Relaxed structures: R-3m PdCoO2(0001) on Fm-3m ScB12(111)

13 cells of PdCoO2(0001) on 4 of ScB12(111), with [7-5-20] along [10-1]; the film is strained by +3.0% and +3.0% in the plane and −1.0% along its normal. The learned potential PET-MAD placed the film on the substrate, for up to three pairs of terminations. DFT then relaxed up to 6 Å on each side of the interface, with the rest of the substrate held and the rest of the film rigid, and the same atoms of each slab alone.

The interface (144 B, 26 Co, 52 O, 26 Pd and 12 Sc atoms), relaxed in r2SCAN+rVV10:
260
Lattice="10.4628 0 0 -5.2314 9.061 0 0 0 35.84" pbc="T T F"
B 2.627 0.598 6.627
B 7.858 0.598 6.627
B 1.822 1.978 6.633
B 3.417 1.983 6.624
B 7.053 1.978 6.633
B 8.648 1.983 6.624
B 0.011 5.128 6.627
B 5.243 5.128 6.627
B -0.794 6.508 6.633
B 0.801 6.514 6.624
B 4.437 6.508 6.633
B 6.032 6.514 6.624
Sc 5.225 -0.001 7.357
Sc 10.456 -0.001 7.357
Sc 2.609 4.53 7.357
Sc 7.841 4.53 7.357
B 0.004 4.023 7.849
B 5.236 4.023 7.849
B -2.611 8.554 7.849
B 2.62 8.554 7.849
B -0.865 2.529 7.857
B 0.863 2.526 7.856
B 4.366 2.529 7.857
B 6.094 2.526 7.856
B -3.481 7.059 7.857
B -1.753 7.056 7.856
B 1.75 7.059 7.857
B 3.478 7.056 7.856
B 1.728 0.02 9.302
B 3.502 0.02 9.305
B 6.959 0.02 9.302
B 8.734 0.02 9.305
B 0.881 1.483 9.303
B 4.346 1.485 9.303
B 6.112 1.483 9.303
B 9.577 1.485 9.303
B 1.77 3.015 9.313
B 3.46 3.016 9.313
B 7.001 3.015 9.313
B 8.691 3.016 9.313
B -0.888 4.551 9.302
B 0.887 4.551 9.305
B 4.344 4.551 9.302
B 6.118 4.551 9.305
B -1.735 6.014 9.303
B 1.73 6.015 9.303
B 3.497 6.014 9.303
B 6.962 6.015 9.303
B -0.846 7.545 9.313
B 0.844 7.547 9.313
B 4.386 7.545 9.313
B 6.075 7.547 9.313
B 0.001 2 10.746
B 5.232 2 10.746
B -0.883 3.532 10.748
B 0.882 3.534 10.749
B 4.348 3.532 10.748
B 6.114 3.534 10.749
B -2.615 6.531 10.746
B 2.617 6.531 10.746
B -3.499 8.062 10.748
B -1.733 8.064 10.749
B 1.733 8.062 10.748
B 3.498 8.064 10.749
Sc 2.616 1.51 11.426
Sc 7.847 1.51 11.426
Sc 0 6.041 11.426
Sc 5.231 6.041 11.426
B 0 1.023 12.115
B 5.231 1.023 12.115
B -1.73 4.019 12.115
B 1.73 4.019 12.115
B 3.502 4.019 12.115
B 6.961 4.019 12.115
B -2.616 5.554 12.115
B 2.616 5.554 12.115
B -4.345 8.55 12.115
B -0.886 8.55 12.115
B 0.886 8.55 12.115
B 4.345 8.55 12.115
B 1.772 0 13.562
B 3.459 0 13.562
B 7.003 0 13.562
B 8.691 0 13.562
B -0.886 1.535 13.562
B 0.886 1.535 13.562
B 4.345 1.535 13.562
B 6.117 1.535 13.562
B -1.73 2.996 13.562
B 1.73 2.996 13.562
B 3.502 2.996 13.562
B 6.961 2.996 13.562
B -0.844 4.531 13.562
B 0.844 4.531 13.562
B 4.388 4.531 13.562
B 6.075 4.531 13.562
B -3.502 6.065 13.562
B -1.73 6.065 13.562
B 1.73 6.065 13.562
B 3.502 6.065 13.562
B -4.345 7.526 13.562
B -0.886 7.526 13.562
B 0.886 7.526 13.562
B 4.345 7.526 13.562
B 4.296 0.445 15.031
B 6.135 0.383 15.015
B 0.865 0.576 15.034
B 9.583 0.637 15.025
B 2.692 3.49 15.035
B 7.715 3.511 15.012
B -1.659 4.916 15.015
B 3.621 4.97 15.033
B 1.844 5.129 15.017
B 7.047 5.162 15.011
B -0.105 7.97 15.027
B 5.121 8.082 15.015
Sc -0.067 3.041 15.569
Sc 5.277 3.041 15.559
Sc -2.613 7.497 15.556
Sc 2.614 7.565 15.586
B 3.288 0.735 16.435
B 7.127 0.811 16.38
B 1.619 1.303 16.433
B 8.835 1.306 16.445
B 2.947 2.465 16.434
B 7.592 2.508 16.413
B -0.721 5.31 16.415
B 0.979 5.784 16.389
B 6.234 5.774 16.417
B -0.32 6.99 16.44
B 4.982 7.002 16.377
B 4.583 5.265 16.451
B 4.326 1.664 17.473
B 1.623 2.904 17.47
B 0.851 4.471 17.539
B 3.537 6.138 17.521
B 0.958 7.429 17.512
B -4.3 7.542 17.549
B -3.331 9.001 17.478
B 3.368 9.038 17.523
B 6.067 1.548 17.555
B 8.752 2.873 17.679
B 5.961 4.566 17.661
B -1.629 6.128 17.678
B -0.939 4.381 17.846
B 4.327 7.662 17.836
B 1.647 8.961 17.837
B 6.889 3.151 17.85
B -3.32 6.042 17.852
B 1.858 5.972 17.871
B 3.63 0.08 18.034
B 0.88 1.343 18.031
B 9.669 1.293 17.981
B 3.347 3.087 18.031
B 4.141 4.557 17.983
B -0.719 7.719 17.975
Pd -2.598 4.52 19.366
Pd 1.907 0.142 19.602
Pd 4.16 1.557 19.602
Pd 6.754 1.856 19.578
Pd 1.802 2.8 19.6
Pd 0.26 4.911 19.573
Pd 3.429 6.147 19.595
Pd 6.098 6.807 19.584
Pd 1.021 7.571 19.591
Pd 3.452 8.932 19.598
Pd -0.989 2.402 19.701
Pd 5.219 4.181 19.698
Pd -1.574 6.989 19.699
O 1.428 0.327 21.649
O 4.24 1.052 21.648
O 2.204 3.124 21.647
O 7.035 1.732 21.668
O -0.611 2.434 21.709
O 5.052 3.835 21.708
O -2.608 4.523 21.672
O 0.22 5.207 21.663
O 3.041 5.913 21.657
O 5.852 6.624 21.668
O -1.799 7.294 21.709
O 1.008 7.996 21.655
O 3.825 8.714 21.658
Co 5.84 0.572 22.592
Co 8.655 1.265 22.612
Co 1.017 1.965 22.601
Co 3.83 2.661 22.599
Co 6.653 3.364 22.615
Co -1.003 4.058 22.614
Co 1.821 4.75 22.59
Co 4.636 5.456 22.612
Co -3.007 6.142 22.616
Co -0.187 6.842 22.61
Co 2.625 7.541 22.598
Co 5.445 8.241 22.591
Co -2.204 8.937 22.601
O 7.444 0.1 23.521
O -0.192 0.8 23.523
O 2.625 1.501 23.517
O 5.434 2.193 23.527
O 8.254 2.894 23.532
O 0.619 3.589 23.526
O 3.426 4.288 23.523
O 6.248 4.99 23.532
O -1.396 5.679 23.532
O 1.426 6.374 23.521
O 4.234 7.087 23.521
O -3.412 7.782 23.527
O -0.593 8.472 23.523
Pd 7.452 0.108 25.513
Pd -0.194 0.805 25.513
Pd 2.623 1.502 25.513
Pd 5.44 2.199 25.513
Pd 8.257 2.896 25.513
Pd 0.611 3.593 25.513
Pd 3.428 4.29 25.513
Pd 6.244 4.987 25.513
Pd -1.402 5.684 25.513
Pd 1.415 6.381 25.513
Pd 4.232 7.078 25.513
Pd -3.414 7.775 25.513
Pd -0.597 8.472 25.513
O 7.45 0.112 27.48
O -0.196 0.809 27.48
O 2.621 1.506 27.48
O 5.438 2.203 27.48
O 8.255 2.9 27.48
O 0.609 3.597 27.48
O 3.426 4.294 27.48
O 6.243 4.991 27.48
O -1.403 5.688 27.48
O 1.414 6.385 27.48
O 4.231 7.082 27.48
O -3.415 7.779 27.48
O -0.598 8.476 27.48
Co 1.413 0.345 28.432
Co 4.23 1.042 28.432
Co 7.046 1.739 28.432
Co -0.6 2.436 28.432
Co 2.217 3.133 28.432
Co 5.034 3.83 28.432
Co -2.612 4.527 28.432
Co 0.205 5.224 28.432
Co 3.022 5.921 28.432
Co 5.839 6.618 28.432
Co -1.807 7.315 28.432
Co 1.01 8.012 28.432
Co 3.827 8.709 28.432
O 5.84 0.577 29.265
O 8.657 1.274 29.265
O 1.011 1.971 29.265
O 3.828 2.668 29.265
O 6.645 3.365 29.265
O -1.001 4.062 29.265
O 1.816 4.759 29.265
O 4.633 5.456 29.265
O -3.013 6.153 29.265
O -0.196 6.85 29.265
O 2.621 7.547 29.265
O 5.438 8.244 29.265
O -2.208 8.941 29.265

The strained slab of R-3m PdCoO2(0001) alone (26 Co, 52 O and 26 Pd atoms), relaxed in r2SCAN+rVV10:
104
Lattice="10.4628 0 0 -5.2314 9.061 0 0 0 23.04" pbc="T T F"
Pd 1.42 0.326 6.72
Pd 4.239 1.035 6.721
Pd 7.042 1.738 6.722
Pd -0.611 2.424 6.721
Pd 2.236 3.123 6.721
Pd 5.045 3.825 6.722
Pd 7.841 4.523 6.72
Pd 0.209 5.228 6.722
Pd 3.037 5.915 6.722
Pd 5.843 6.608 6.721
Pd -1.805 7.313 6.72
Pd 1.011 8.013 6.723
Pd 3.834 8.699 6.723
O 1.411 0.328 8.742
O 4.228 1.025 8.743
O 7.045 1.722 8.744
O -0.601 2.419 8.741
O 2.217 3.116 8.742
O 5.033 3.813 8.744
O 7.85 4.51 8.743
O 0.205 5.207 8.742
O 3.022 5.904 8.743
O 5.837 6.601 8.743
O -1.808 7.298 8.743
O 1.009 7.995 8.743
O 3.826 8.692 8.743
Co 5.838 0.56 9.668
Co 8.656 1.258 9.667
Co 1.009 1.955 9.666
Co 3.825 2.651 9.668
Co 6.643 3.348 9.668
Co -1.003 4.045 9.666
Co 1.814 4.742 9.667
Co 4.631 5.439 9.668
Co -3.016 6.136 9.668
Co -0.198 6.833 9.667
Co 2.619 7.53 9.668
Co 5.436 8.228 9.668
Co -2.211 8.924 9.668
O 7.448 0.096 10.595
O -0.198 0.793 10.595
O 2.618 1.489 10.595
O 5.435 2.186 10.596
O 8.252 2.883 10.595
O 0.606 3.581 10.594
O 3.423 4.277 10.595
O 6.24 4.974 10.596
O -1.406 5.671 10.595
O 1.411 6.368 10.595
O 4.228 7.066 10.595
O -3.418 7.762 10.596
O -0.601 8.459 10.595
Pd 7.447 0.097 12.589
Pd -0.199 0.794 12.589
Pd 2.618 1.492 12.589
Pd 5.434 2.188 12.589
Pd 8.251 2.885 12.589
Pd 0.605 3.583 12.589
Pd 3.422 4.279 12.589
Pd 6.239 4.976 12.589
Pd -1.407 5.673 12.589
Pd 1.41 6.37 12.589
Pd 4.227 7.067 12.589
Pd -3.419 7.764 12.589
Pd -0.602 8.461 12.589
O 7.445 0.102 14.557
O -0.201 0.799 14.557
O 2.616 1.496 14.557
O 5.433 2.193 14.557
O 8.25 2.89 14.557
O 0.604 3.587 14.557
O 3.421 4.284 14.557
O 6.237 4.981 14.557
O -1.408 5.678 14.557
O 1.408 6.375 14.557
O 4.225 7.072 14.557
O -3.421 7.769 14.557
O -0.604 8.466 14.557
Co 1.408 0.335 15.508
Co 4.224 1.032 15.508
Co 7.041 1.729 15.508
Co -0.605 2.426 15.508
Co 2.212 3.123 15.508
Co 5.029 3.82 15.508
Co 7.846 4.516 15.508
Co 0.2 5.214 15.508
Co 3.017 5.911 15.508
Co 5.834 6.608 15.508
Co -1.812 7.305 15.508
Co 1.005 8.002 15.508
Co 3.822 8.698 15.508
O 5.835 0.567 16.342
O 8.652 1.264 16.342
O 1.006 1.961 16.342
O 3.823 2.658 16.342
O 6.64 3.355 16.342
O -1.006 4.052 16.342
O 1.811 4.749 16.342
O 4.628 5.446 16.342
O -3.018 6.143 16.342
O -0.201 6.84 16.342
O 2.616 7.537 16.342
O 5.433 8.234 16.342
O -2.213 8.931 16.342

The interface (144 B, 26 Co, 52 O, 26 Pd and 12 Sc atoms), relaxed in r2SCAN+rVV10:
260
Lattice="10.4628 0 0 -5.2314 9.061 0 0 0 36" pbc="T T F"
B 0.521 1.291 6.521
B 5.753 1.291 6.521
B -1.233 4.315 6.517
B 3.999 4.315 6.517
B -2.094 5.821 6.521
B 3.137 5.821 6.521
B -3.848 8.846 6.517
B 1.383 8.846 6.517
B 4.051 1.319 6.821
B 9.282 1.319 6.821
B 3.203 2.821 6.845
B 8.435 2.821 6.845
B 1.435 5.85 6.821
B 6.666 5.85 6.821
B 0.588 7.351 6.845
B 5.819 7.351 6.845
B 1.44 2.688 6.892
B 6.671 2.688 6.892
B 0.44 4.413 6.877
B 5.672 4.413 6.877
B -1.176 7.219 6.892
B 4.055 7.219 6.892
B -2.176 8.943 6.877
B 3.056 8.943 6.877
B 0.043 1.988 8.138
B 5.274 1.988 8.138
B -0.858 3.602 8.144
B 4.373 3.602 8.144
B -2.573 6.518 8.138
B 2.659 6.518 8.138
B -3.474 8.132 8.144
B 1.757 8.132 8.144
B 0.87 3.516 8.277
B 6.101 3.516 8.277
B -1.746 8.047 8.277
B 3.485 8.047 8.277
Sc 2.602 1.498 8.997
Sc 7.833 1.498 8.997
Sc -0.014 6.028 8.997
Sc 5.218 6.028 8.997
B 0.003 1.028 9.557
B 5.235 1.028 9.557
B -1.717 4.044 9.559
B 1.749 4.024 9.605
B 3.514 4.044 9.559
B 6.981 4.024 9.605
B -2.612 5.559 9.557
B 2.619 5.559 9.557
B -4.333 8.575 9.559
B -0.867 8.554 9.605
B 0.898 8.575 9.559
B 4.365 8.554 9.605
B 1.772 0 11.02
B 3.459 0 11.02
B 7.003 0 11.02
B 8.691 0 11.02
B -0.886 1.535 11.02
B 0.886 1.535 11.02
B 4.345 1.535 11.02
B 6.117 1.535 11.02
B -1.73 2.996 11.02
B 1.73 2.996 11.02
B 3.502 2.996 11.02
B 6.961 2.996 11.02
B -0.844 4.531 11.02
B 0.844 4.531 11.02
B 4.388 4.531 11.02
B 6.075 4.531 11.02
B -3.502 6.065 11.02
B -1.73 6.065 11.02
B 1.73 6.065 11.02
B 3.502 6.065 11.02
B -4.345 7.526 11.02
B -0.886 7.526 11.02
B 0.886 7.526 11.02
B 4.345 7.526 11.02
B 0.886 0.511 12.466
B 4.345 0.511 12.466
B 6.117 0.511 12.466
B 9.577 0.511 12.466
B 2.616 3.508 12.466
B 7.847 3.508 12.466
B -1.73 5.042 12.466
B 1.73 5.042 12.466
B 3.502 5.042 12.466
B 6.961 5.042 12.466
B 0 8.038 12.466
B 5.231 8.038 12.466
Sc 0 3.02 13.155
Sc 5.231 3.02 13.155
Sc -2.616 7.551 13.155
Sc 2.616 7.551 13.155
B 6.985 0.931 13.849
B 1.708 1.038 13.815
B 3.47 0.999 13.822
B 7.833 2.495 13.805
B 2.59 2.563 13.832
B 0.853 5.521 13.847
B 4.394 5.484 13.824
B -0.918 5.585 13.85
B 5.18 7.054 13.84
B 8.763 0.982 13.871
B 6.179 5.586 13.866
B 0.023 7.094 13.889
B 4.404 1.548 15.201
B 6.093 1.527 15.238
B -1.684 3.004 15.203
B 6.998 3.031 15.248
B -0.836 4.467 15.172
B 6.14 4.467 15.242
B 1.794 6.116 15.203
B 3.488 6.095 15.185
B -4.266 7.519 15.195
B -3.466 9.015 15.175
B 3.505 0.038 15.326
B -0.81 1.485 15.333
B 0.887 1.507 15.334
B 1.723 3.113 15.275
B 3.497 3.057 15.282
B 4.362 4.545 15.337
B -0.923 7.609 15.295
B 0.922 4.622 15.412
B -3.423 5.97 15.409
B 4.439 7.566 15.39
B 1.724 9.042 15.396
B 3.536 9.006 15.35
B -1.701 5.971 15.47
B 0.822 7.574 15.496
B 2.442 0.552 16.682
B 3.521 1.937 16.66
B 6.998 2.006 16.689
B 8.745 2.09 16.725
B 1.786 2.155 16.715
B 5.399 4.99 16.731
B -0.295 5.073 16.686
B 4.317 6.389 16.717
B 6.054 6.628 16.729
B 7.917 0.516 16.771
B 0.987 6.267 16.77
B -0.752 6.759 16.797
Sc -0.009 0.085 17.32
Sc 5.17 0.132 17.284
Sc 2.77 4.367 17.254
Sc 7.778 4.4 17.371
B 4.421 2.483 17.926
B 6.113 2.39 18.093
B -0.858 2.528 18.149
B 0.925 2.736 18.063
B 5.307 3.973 18.144
B -0.11 4.105 18.083
B -3.517 7.114 18.082
B -2.795 8.649 18.069
B 3.5 6.482 18.185
B -1.736 7.267 18.207
B 7.811 0.094 18.407
B 1.735 6.338 18.364
Pd 0.127 6.93 19.624
Pd 6.213 0.765 19.698
Pd 9.021 1.14 19.735
Pd 1.491 4.478 19.652
Pd 4.388 5.336 19.7
Pd 1.162 1.758 19.812
Pd 3.847 2.662 19.829
Pd 6.558 3.522 19.846
Pd -2.694 6.159 19.792
Pd 2.802 7.596 19.756
Pd -4.48 8.144 19.753
Pd -1.798 8.887 19.834
Pd -1.144 3.866 19.859
O 1.912 4.774 21.824
O 5.966 0.608 21.876
O 8.788 1.293 21.899
O 1.159 1.964 21.922
O 3.926 2.678 21.939
O 6.77 3.394 21.897
O -0.914 4.091 21.9
O 4.743 5.468 21.864
O -2.885 6.145 21.875
O -0.09 6.872 21.852
O 2.75 7.585 21.863
O 5.561 8.253 21.852
O -2.057 8.996 21.902
Co 7.572 0.135 22.817
Co -0.073 0.822 22.82
Co 5.552 2.224 22.825
Co 8.373 2.915 22.83
Co 0.729 3.619 22.802
Co 3.533 4.319 22.807
Co 6.355 5.015 22.812
Co -1.284 5.714 22.813
Co 1.527 6.403 22.78
Co 4.351 7.099 22.796
Co -3.293 7.797 22.797
Co -0.463 8.499 22.809
Co 2.749 1.528 22.856
O 1.533 0.34 23.741
O 7.168 1.754 23.741
O -0.474 2.453 23.742
O 2.322 3.168 23.743
O 5.143 3.862 23.739
O -2.496 4.549 23.743
O 0.331 5.248 23.722
O 3.134 5.949 23.721
O 5.96 6.641 23.725
O -1.684 7.339 23.731
O 1.136 8.019 23.728
O 3.949 8.72 23.733
O 4.374 1.058 23.752
Pd 1.531 0.365 25.723
Pd 4.348 1.062 25.723
Pd 7.165 1.759 25.723
Pd -0.481 2.456 25.723
Pd 2.336 3.153 25.723
Pd 5.153 3.85 25.723
Pd -2.493 4.547 25.723
Pd 0.324 5.244 25.723
Pd 3.141 5.941 25.723
Pd 5.958 6.638 25.723
Pd -1.688 7.335 25.723
Pd 1.129 8.032 25.723
Pd 3.946 8.729 25.723
O 1.53 0.37 27.691
O 4.346 1.067 27.691
O 7.163 1.764 27.691
O -0.483 2.461 27.691
O 2.334 3.158 27.691
O 5.151 3.855 27.691
O -2.494 4.552 27.691
O 0.322 5.249 27.691
O 3.139 5.946 27.691
O 5.956 6.643 27.691
O -1.69 7.34 27.691
O 1.127 8.037 27.691
O 3.944 8.734 27.691
Co 5.955 0.602 28.642
Co 8.772 1.299 28.642
Co 1.126 1.996 28.642
Co 3.943 2.693 28.642
Co 6.76 3.39 28.642
Co -0.886 4.087 28.642
Co 1.931 4.784 28.642
Co 4.748 5.481 28.642
Co -2.898 6.178 28.642
Co -0.081 6.875 28.642
Co 2.736 7.572 28.642
Co 5.553 8.269 28.642
Co -2.093 8.966 28.642
O 7.566 0.137 29.476
O -0.08 0.834 29.476
O 2.737 1.531 29.476
O 5.554 2.228 29.476
O 8.371 2.925 29.476
O 0.725 3.622 29.476
O 3.542 4.319 29.476
O 6.359 5.017 29.476
O -1.287 5.714 29.476
O 1.53 6.411 29.476
O 4.347 7.108 29.476
O -3.299 7.805 29.476
O -0.482 8.502 29.476

The interface (144 B, 26 Co, 52 O, 26 Pd and 12 Sc atoms), relaxed in r2SCAN+rVV10:
260
Lattice="10.4628 0 0 -5.2314 9.061 0 0 0 35.84" pbc="T T F"
B 0.521 1.291 6.577
B 5.753 1.291 6.577
B -1.233 4.315 6.573
B 3.999 4.315 6.573
B -2.094 5.821 6.577
B 3.137 5.821 6.577
B -3.848 8.846 6.573
B 1.383 8.846 6.573
B 4.051 1.319 6.877
B 9.282 1.319 6.877
B 1.44 2.688 6.948
B 6.671 2.688 6.948
B 3.203 2.821 6.9
B 8.435 2.821 6.9
B 0.44 4.413 6.933
B 5.672 4.413 6.933
B 1.435 5.85 6.877
B 6.666 5.85 6.877
B -1.176 7.219 6.948
B 4.055 7.219 6.948
B 0.588 7.351 6.9
B 5.819 7.351 6.9
B -2.176 8.943 6.933
B 3.056 8.943 6.933
B 0.043 1.988 8.194
B 5.274 1.988 8.194
B -0.858 3.602 8.2
B 4.373 3.602 8.2
B -2.573 6.518 8.194
B 2.659 6.518 8.194
B -3.474 8.132 8.2
B 1.757 8.132 8.2
B 0.87 3.516 8.332
B 6.101 3.516 8.332
B -1.746 8.047 8.332
B 3.485 8.047 8.332
Sc 2.602 1.498 9.052
Sc 7.833 1.498 9.052
Sc -0.014 6.028 9.052
Sc 5.218 6.028 9.052
B 0.003 1.028 9.612
B 5.235 1.028 9.612
B -1.717 4.044 9.614
B 3.514 4.044 9.614
B -2.612 5.559 9.612
B 2.619 5.559 9.612
B -4.333 8.575 9.614
B 0.898 8.575 9.614
B 1.749 4.024 9.66
B 6.981 4.024 9.66
B -0.867 8.554 9.66
B 4.365 8.554 9.66
B 1.772 0 11.075
B 3.459 0 11.075
B 7.003 0 11.075
B 8.691 0 11.075
B -0.886 1.535 11.075
B 0.886 1.535 11.075
B 4.345 1.535 11.075
B 6.117 1.535 11.075
B -1.73 2.996 11.075
B 1.73 2.996 11.075
B 3.502 2.996 11.075
B 6.961 2.996 11.075
B -0.844 4.531 11.075
B 0.844 4.531 11.075
B 4.388 4.531 11.075
B 6.075 4.531 11.075
B -3.502 6.065 11.075
B -1.73 6.065 11.075
B 1.73 6.065 11.075
B 3.502 6.065 11.075
B -4.345 7.526 11.075
B -0.886 7.526 11.075
B 0.886 7.526 11.075
B 4.345 7.526 11.075
B 0.886 0.511 12.522
B 4.345 0.511 12.522
B 6.117 0.511 12.522
B 9.577 0.511 12.522
B 2.616 3.508 12.522
B 7.847 3.508 12.522
B -1.73 5.042 12.522
B 1.73 5.042 12.522
B 3.502 5.042 12.522
B 6.961 5.042 12.522
B 0 8.038 12.522
B 5.231 8.038 12.522
Sc 0 3.02 13.211
Sc 5.231 3.02 13.211
Sc -2.616 7.551 13.211
Sc 2.616 7.551 13.211
B 1.705 1.019 13.907
B 3.479 1.043 13.877
B 6.953 0.953 13.902
B 8.726 0.966 13.909
B 7.822 2.496 13.874
B 2.578 2.566 13.904
B 0.872 5.515 13.874
B 4.395 5.523 13.875
B 6.162 5.544 13.908
B -0.895 5.552 13.871
B 0.021 7.064 13.871
B 5.26 7.075 13.909
B -0.87 4.467 15.236
B 1.81 6.07 15.243
B -0.924 7.594 15.241
B 3.464 0.001 15.287
B 6.013 1.491 15.298
B -1.723 2.999 15.282
B 3.516 3.113 15.308
B 6.175 4.461 15.313
B 3.505 6.07 15.279
B 1.722 0.001 15.361
B -0.854 1.491 15.355
B 0.841 1.53 15.392
B 4.319 1.522 15.381
B 6.999 2.98 15.384
B 1.736 3.096 15.39
B 0.894 4.578 15.397
B 4.392 4.567 15.389
B -3.412 6.013 15.393
B -1.708 6.005 15.393
B 0.825 7.544 15.396
B -4.323 7.57 15.4
B 4.378 7.577 15.366
B 1.689 9.019 15.392
B 3.495 9.026 15.407
B -0.212 5.048 16.738
B 0.977 6.35 16.742
B -0.744 6.73 16.74
B 2.65 0.642 16.761
B 6.81 1.838 16.822
B 8.583 1.969 16.754
B 3.435 2.238 16.829
B 5.462 4.963 16.836
B 4.47 6.436 16.761
B 7.801 0.34 16.894
B 1.635 2.13 16.89
B 6.271 6.578 16.895
Sc 2.531 4.529 17.2
Sc -2.568 4.591 17.198
Sc 0.03 9.009 17.189
Sc -0.003 0.008 17.369
B 5.721 2.123 18.096
B -1.195 2.492 18.148
B 4.225 3.059 18.095
B 5.785 3.869 18.102
B -0.463 4.119 18.122
B 1.909 6.572 18.13
B -1.41 7.417 18.131
B 0.63 2.716 18.182
B 3.664 6.746 18.154
B -3.17 7.142 18.184
B 2.564 8.232 18.183
B -2.437 8.851 18.152
O 5.681 1.457 19.404
O 3.666 3.417 19.401
O 6.361 4.182 19.416
O -0.961 4.724 19.386
O 1.616 5.846 19.396
O -0.638 7.526 19.401
O 2.785 0.464 19.47
O 8.671 2.166 19.467
O 4.252 6.411 19.474
O -5.229 9.056 19.545
O 0.914 2.677 19.601
O -3.358 6.928 19.6
O 2.455 8.499 19.599
Co 0.001 6.033 20.445
Co 8.911 0.525 20.531
Co 1.241 1.075 20.532
Co 4.036 1.802 20.47
Co 6.885 2.584 20.472
Co 2.053 3.913 20.494
Co 4.784 4.663 20.473
Co -2.861 5.323 20.496
Co 5.551 7.444 20.531
Co 0.814 8.87 20.491
Co -0.701 3.243 20.588
Co 2.77 6.818 20.591
Co -2.059 8.041 20.591
O 4.425 0.193 21.391
O 7.269 1.002 21.409
O 2.476 2.26 21.41
O 5.237 3.014 21.382
O 8.086 3.725 21.39
O 0.507 4.44 21.419
O 3.193 5.128 21.393
O 5.959 5.786 21.412
O -1.63 6.394 21.419
O 1.129 7.269 21.419
O -0.326 1.619 21.473
O 3.99 7.958 21.473
O -3.656 8.527 21.473
Pd 4.428 0.217 23.411
Pd 7.255 0.969 23.416
Pd -0.36 1.621 23.444
Pd 2.456 2.294 23.416
Pd 5.24 3.015 23.401
Pd 8.068 3.718 23.41
Pd 0.465 4.427 23.421
Pd 3.217 5.118 23.412
Pd 6 5.79 23.416
Pd -1.621 6.449 23.421
Pd 1.173 7.241 23.421
Pd 4.014 7.93 23.444
Pd -3.637 8.564 23.444
O 4.435 0.233 25.407
O 7.252 0.93 25.407
O -0.394 1.628 25.407
O 2.423 2.325 25.407
O 5.24 3.022 25.407
O 8.057 3.719 25.407
O 0.411 4.415 25.407
O 3.228 5.113 25.407
O 6.045 5.81 25.407
O -1.601 6.507 25.407
O 1.216 7.204 25.407
O 4.033 7.901 25.407
O -3.613 8.598 25.407
Co 0.008 0.001 26.33
Co 2.825 0.698 26.33
Co 5.642 1.395 26.33
Co 8.459 2.092 26.33
Co 0.813 2.789 26.33
Co 3.63 3.486 26.33
Co 6.447 4.183 26.33
Co -1.199 4.88 26.33
Co 1.618 5.577 26.33
Co 4.435 6.274 26.33
Co -3.211 6.971 26.33
Co -0.394 7.668 26.33
Co 2.423 8.365 26.33
O 8.861 0.467 27.238
O 1.215 1.164 27.238
O 4.032 1.861 27.238
O 6.849 2.558 27.238
O -0.797 3.255 27.238
O 2.02 3.952 27.238
O 4.837 4.649 27.238
O -2.809 5.346 27.238
O 0.007 6.043 27.238
O 2.824 6.74 27.238
O 5.641 7.437 27.238
O -2.005 8.134 27.238
O 0.812 8.831 27.238
Pd 8.858 0.482 29.282
Pd 1.212 1.179 29.282
Pd 4.029 1.876 29.282
Pd 6.846 2.573 29.282
Pd -0.8 3.27 29.282
Pd 2.017 3.967 29.282
Pd 4.834 4.664 29.282
Pd -2.812 5.361 29.282
Pd 0.005 6.058 29.282
Pd 2.822 6.755 29.282
Pd 5.639 7.452 29.282
Pd -2.007 8.149 29.282
Pd 0.81 8.846 29.282

The strained slab of R-3m PdCoO2(0001) alone (26 Co, 52 O and 26 Pd atoms), relaxed in r2SCAN+rVV10:
104
Lattice="10.4628 0 0 -5.2314 9.061 0 0 0 23.04" pbc="T T F"
O 2.819 0.692 6.691
O 5.636 1.39 6.691
O 8.453 2.087 6.69
O 0.807 2.784 6.69
O 3.624 3.481 6.691
O 6.441 4.178 6.691
O -1.205 4.875 6.691
O 1.612 5.572 6.69
O 4.429 6.269 6.691
O -3.217 6.966 6.69
O -0.4 7.662 6.691
O 2.417 8.36 6.691
O -5.229 9.057 6.691
Co 8.855 0.46 7.545
Co 1.209 1.157 7.545
Co 4.026 1.854 7.545
Co 6.843 2.551 7.545
Co -0.803 3.248 7.545
Co 2.014 3.946 7.545
Co 4.831 4.642 7.545
Co -2.815 5.339 7.545
Co 0.002 6.036 7.545
Co 2.818 6.733 7.545
Co 5.636 7.43 7.545
Co -2.011 8.127 7.545
Co 0.806 8.824 7.545
O 4.428 0.228 8.491
O 7.245 0.925 8.491
O -0.401 1.622 8.492
O 2.416 2.319 8.491
O 5.233 3.016 8.491
O 8.05 3.713 8.491
O 0.404 4.41 8.491
O 3.221 5.107 8.491
O 6.038 5.804 8.491
O -1.608 6.501 8.492
O 1.209 7.198 8.492
O 4.026 7.895 8.491
O -3.62 8.592 8.491
Pd 4.43 0.227 10.465
Pd 7.247 0.924 10.465
Pd -0.399 1.621 10.465
Pd 2.418 2.318 10.465
Pd 5.235 3.015 10.465
Pd 8.052 3.712 10.465
Pd 0.406 4.409 10.465
Pd 3.223 5.106 10.465
Pd 6.04 5.803 10.465
Pd -1.606 6.5 10.465
Pd 1.21 7.197 10.465
Pd 4.027 7.894 10.465
Pd -3.618 8.591 10.465
O 4.431 0.225 12.461
O 7.248 0.922 12.461
O -0.398 1.619 12.461
O 2.419 2.316 12.461
O 5.236 3.013 12.461
O 8.053 3.71 12.461
O 0.407 4.407 12.461
O 3.224 5.104 12.461
O 6.041 5.801 12.461
O -1.605 6.498 12.461
O 1.212 7.195 12.461
O 4.029 7.892 12.461
O -3.617 8.589 12.461
Co 2.821 0.689 13.384
Co 5.638 1.386 13.384
Co 8.455 2.083 13.384
Co 0.809 2.78 13.384
Co 3.626 3.477 13.384
Co 6.442 4.174 13.384
Co -1.203 4.871 13.384
Co 1.614 5.568 13.384
Co 4.431 6.265 13.384
Co -3.215 6.962 13.384
Co -0.398 7.659 13.384
Co 2.418 8.356 13.384
Co -5.227 9.053 13.384
O 8.857 0.458 14.292
O 1.211 1.155 14.292
O 4.028 1.852 14.292
O 6.844 2.549 14.292
O -0.802 3.246 14.292
O 2.015 3.943 14.292
O 4.832 4.64 14.292
O -2.814 5.337 14.292
O 0.003 6.034 14.292
O 2.82 6.731 14.292
O 5.637 7.428 14.292
O -2.009 8.125 14.292
O 0.808 8.822 14.292
Pd 8.854 0.473 16.337
Pd 1.208 1.17 16.337
Pd 4.025 1.867 16.337
Pd 6.842 2.564 16.337
Pd -0.804 3.261 16.337
Pd 2.013 3.958 16.337
Pd 4.83 4.655 16.337
Pd -2.816 5.352 16.337
Pd 0.001 6.049 16.337
Pd 2.818 6.746 16.337
Pd 5.634 7.443 16.337
Pd -2.012 8.14 16.337
Pd 0.805 8.837 16.337
